Relaxed structures: Fm-3m TiC(100) on R-3m La2GeI2(0001)

9 cells of TiC(100) on 5 of La2GeI2(0001), with [001] along [1-210]; the film is strained by +3.5% and −0.4% in the plane and −0.5% along its normal. The learned potential PET-MAD placed the film on the substrate, for up to three pairs of terminations. DFT then relaxed up to 6 Å on each side of the interface, with the rest of the substrate held and the rest of the film rigid, and the same atoms of each slab alone.

The interface (54 C, 15 Ge, 30 I, 30 La and 54 Ti atoms), relaxed in r2SCAN+rVV10:
183
Lattice="4.4771 0 0 -2.2386 19.3865 0 0 0 57.6" pbc="T T F"
I -0.001 0.007 7.256
I 2.238 3.884 7.256
I -0.001 7.761 7.256
I 2.238 11.638 7.256
I -0.001 15.516 7.256
La 2.237 1.294 9.331
La -0.001 5.171 9.331
La 2.237 9.048 9.331
La -0.001 12.926 9.331
La 2.237 16.803 9.331
Ge -0.001 2.588 11.001
Ge 2.237 6.465 11.001
Ge -0.001 10.343 11.001
Ge 2.237 14.22 11.001
Ge -0.001 18.097 11.001
La 0 0 12.69
La 2.239 3.877 12.69
La 0 7.755 12.69
La 2.239 11.632 12.69
La 0 15.509 12.69
I 2.239 1.292 14.752
I 0 5.17 14.752
I 2.239 9.047 14.752
I 0 12.924 14.752
I 2.239 16.802 14.752
I 0 2.585 18.093
I 2.239 6.462 18.093
I 0 10.339 18.093
I 2.239 14.217 18.093
I 0 18.094 18.093
La 0 0 20.155
La 2.239 3.877 20.155
La 0 7.755 20.155
La 2.239 11.632 20.155
La 0 15.509 20.155
Ge 2.239 1.292 21.83
Ge 0 5.17 21.83
Ge 2.239 9.047 21.83
Ge 0 12.924 21.83
Ge 2.239 16.802 21.83
La 0 2.585 23.505
La 2.239 6.462 23.505
La 0 10.339 23.505
La 2.239 14.217 23.505
La 0 18.094 23.505
I 0 0 25.567
I 2.239 3.877 25.567
I 0 7.755 25.567
I 2.239 11.632 25.567
I 0 15.509 25.567
I 2.239 1.292 28.908
I 0 5.17 28.908
I 2.239 9.047 28.908
I 0 12.924 28.908
I 2.239 16.802 28.908
La 0 2.585 30.97
La 2.239 6.462 30.97
La 0 10.339 30.97
La 2.239 14.217 30.97
La 0 18.094 30.97
Ge 0.002 0.002 32.643
Ge 2.235 3.879 32.645
Ge 0.002 7.753 32.634
Ge 2.237 11.638 32.649
Ge -0.002 15.507 32.636
La 2.242 1.293 34.306
La -0.006 5.181 34.306
La 2.243 9.045 34.296
La -0.004 12.936 34.312
La 2.236 16.805 34.298
I 0.015 2.608 36.312
I 0.014 10.317 36.306
I 2.216 6.462 36.383
I 2.228 14.258 36.364
I -0.008 18.048 36.356
C 2.011 4.303 39.647
C -0.222 6.465 39.641
C 2.011 8.627 39.647
C -0.223 15.079 39.641
C 2.015 17.238 39.641
C 2.008 0.016 39.663
C -0.233 2.151 39.679
Ti -0.228 4.304 39.745
Ti 2.011 6.465 39.713
Ti -0.228 8.626 39.745
C -0.233 10.779 39.679
C 2.008 12.914 39.664
Ti 2.011 15.076 39.722
Ti -0.227 17.241 39.722
Ti 4.249 0.009 39.758
Ti 2.01 2.155 39.762
Ti 2.01 10.775 39.762
Ti -0.228 12.921 39.759
Ti 2.01 -0.001 41.828
C 4.249 0 41.803
Ti -0.228 2.158 41.834
C 2.01 2.159 41.808
C -0.228 4.314 41.797
Ti 2.01 4.317 41.821
Ti -0.228 6.465 41.814
C 2.012 6.465 41.79
C -0.228 8.617 41.796
Ti 2.011 8.614 41.821
Ti -0.228 10.772 41.834
C 2.01 10.772 41.808
C -0.228 12.93 41.804
Ti 2.01 12.931 41.828
Ti -0.228 15.086 41.815
C 2.012 15.083 41.79
C -0.227 17.234 41.79
Ti 2.011 17.231 41.815
C 2.01 0.001 43.945
C -0.229 2.158 43.947
C 2.01 4.313 43.943
C -0.228 6.465 43.941
C 2.01 8.617 43.943
C -0.229 10.773 43.947
C 2.01 12.93 43.945
C -0.228 15.083 43.941
C 2.011 17.234 43.941
Ti 4.25 0 43.957
Ti 2.011 2.159 43.956
Ti -0.228 4.314 43.956
Ti 2.011 6.465 43.951
Ti -0.228 8.616 43.956
Ti 2.011 10.772 43.956
Ti -0.228 12.931 43.957
Ti 2.011 15.083 43.952
Ti -0.228 17.234 43.953
Ti 2.009 0.004 46.097
C 4.25 0.002 46.104
Ti -0.229 2.158 46.097
C 2.012 2.156 46.104
C -0.227 4.31 46.104
Ti 2.009 4.312 46.097
Ti -0.229 6.466 46.097
C 2.012 6.464 46.104
C -0.227 8.618 46.104
Ti 2.009 8.62 46.097
Ti -0.229 10.774 46.097
C 2.012 10.773 46.104
C -0.227 12.927 46.104
Ti 2.009 12.928 46.097
Ti -0.229 15.082 46.097
C 2.012 15.081 46.104
C -0.227 17.235 46.104
Ti 2.009 17.236 46.097
C 2.009 0.003 48.245
Ti 4.25 0.003 48.231
C -0.23 2.157 48.245
Ti 2.011 2.157 48.231
Ti -0.228 4.311 48.231
C 2.009 4.311 48.245
C -0.23 6.465 48.245
Ti 2.011 6.465 48.231
Ti -0.228 8.62 48.231
C 2.009 8.619 48.245
C -0.23 10.773 48.245
Ti 2.011 10.774 48.231
Ti -0.228 12.928 48.231
C 2.009 12.927 48.245
C -0.23 15.081 48.245
Ti 2.011 15.082 48.231
Ti -0.228 17.236 48.231
C 2.009 17.235 48.245
Ti 2.011 0.002 50.305
Ti -0.228 2.156 50.305
Ti 2.011 4.31 50.305
Ti -0.228 6.465 50.305
Ti 2.011 8.618 50.305
Ti -0.228 10.773 50.305
Ti 2.011 12.927 50.305
Ti -0.228 15.081 50.305
Ti 2.011 17.235 50.305
C 4.249 0.003 50.4
C 2.011 2.157 50.4
C -0.228 4.311 50.4
C 2.011 6.465 50.4
C -0.228 8.619 50.4
C 2.011 10.773 50.4
C -0.228 12.927 50.4
C 2.011 15.081 50.4
C -0.228 17.236 50.4

The strained slab of Fm-3m TiC(100) alone (54 C and 54 Ti atoms), relaxed in r2SCAN+rVV10:
108
Lattice="4.4771 0 0 -2.2386 19.3865 0 0 0 24" pbc="T T F"
C 2.01 0.003 6.626
C -0.229 2.158 6.626
C 2.009 4.311 6.626
C -0.229 6.465 6.625
C 2.009 8.62 6.626
C -0.229 10.774 6.626
C 2.01 12.928 6.626
C -0.229 15.082 6.626
C 2.01 17.236 6.626
Ti 4.249 0.003 6.72
Ti 2.011 2.157 6.72
Ti -0.227 4.311 6.72
Ti 2.011 6.465 6.72
Ti -0.227 8.619 6.72
Ti 2.011 10.773 6.72
Ti -0.228 12.927 6.72
Ti 2.011 15.081 6.72
Ti -0.228 17.236 6.72
Ti 2.01 0.003 8.799
C 4.25 0.003 8.774
Ti -0.228 2.157 8.799
C 2.011 2.157 8.774
C -0.228 4.311 8.774
Ti 2.01 4.311 8.799
Ti -0.228 6.465 8.799
C 2.011 6.465 8.774
C -0.228 8.619 8.774
Ti 2.01 8.619 8.799
Ti -0.228 10.774 8.799
C 2.011 10.774 8.774
C -0.228 12.927 8.774
Ti 2.01 12.927 8.799
Ti -0.228 15.082 8.799
C 2.011 15.082 8.774
C -0.228 17.236 8.774
Ti 2.01 17.236 8.799
C 2.01 0.003 10.918
Ti 4.25 0.003 10.932
C -0.228 2.157 10.918
Ti 2.011 2.157 10.932
Ti -0.227 4.311 10.932
C 2.01 4.311 10.918
C -0.228 6.465 10.918
Ti 2.011 6.465 10.932
Ti -0.227 8.619 10.932
C 2.01 8.619 10.918
C -0.228 10.773 10.918
Ti 2.011 10.773 10.932
Ti -0.227 12.927 10.932
C 2.01 12.927 10.918
C -0.228 15.081 10.918
Ti 2.011 15.081 10.932
Ti -0.227 17.235 10.932
C 2.01 17.235 10.918
Ti 2.01 0.004 13.073
C 4.251 0.002 13.08
Ti -0.229 2.158 13.073
C 2.013 2.156 13.08
C -0.226 4.31 13.08
Ti 2.01 4.312 13.073
Ti -0.229 6.466 13.073
C 2.013 6.464 13.08
C -0.226 8.618 13.08
Ti 2.01 8.62 13.073
Ti -0.229 10.774 13.073
C 2.013 10.772 13.08
C -0.226 12.926 13.08
Ti 2.01 12.928 13.073
Ti -0.229 15.082 13.073
C 2.013 15.08 13.08
C -0.226 17.235 13.08
Ti 2.01 17.236 13.073
C 2.01 0.002 15.22
Ti 4.25 0.003 15.207
C -0.229 2.156 15.22
Ti 2.012 2.157 15.207
Ti -0.227 4.311 15.207
C 2.01 4.311 15.22
C -0.229 6.465 15.22
Ti 2.012 6.465 15.207
Ti -0.227 8.619 15.207
C 2.01 8.619 15.22
C -0.229 10.773 15.22
Ti 2.012 10.773 15.207
Ti -0.227 12.927 15.207
C 2.01 12.927 15.22
C -0.229 15.081 15.22
Ti 2.012 15.081 15.207
Ti -0.227 17.235 15.207
C 2.01 17.235 15.22
Ti 2.011 0.002 17.281
Ti -0.227 2.156 17.281
Ti 2.012 4.31 17.281
Ti -0.227 6.464 17.281
Ti 2.011 8.618 17.281
Ti -0.227 10.772 17.281
Ti 2.012 12.926 17.281
Ti -0.227 15.08 17.281
Ti 2.012 17.235 17.281
C 4.25 0.003 17.375
C 2.011 2.157 17.375
C -0.227 4.311 17.375
C 2.011 6.465 17.375
C -0.227 8.619 17.375
C 2.011 10.773 17.375
C -0.227 12.927 17.375
C 2.011 15.081 17.375
C -0.227 17.235 17.375
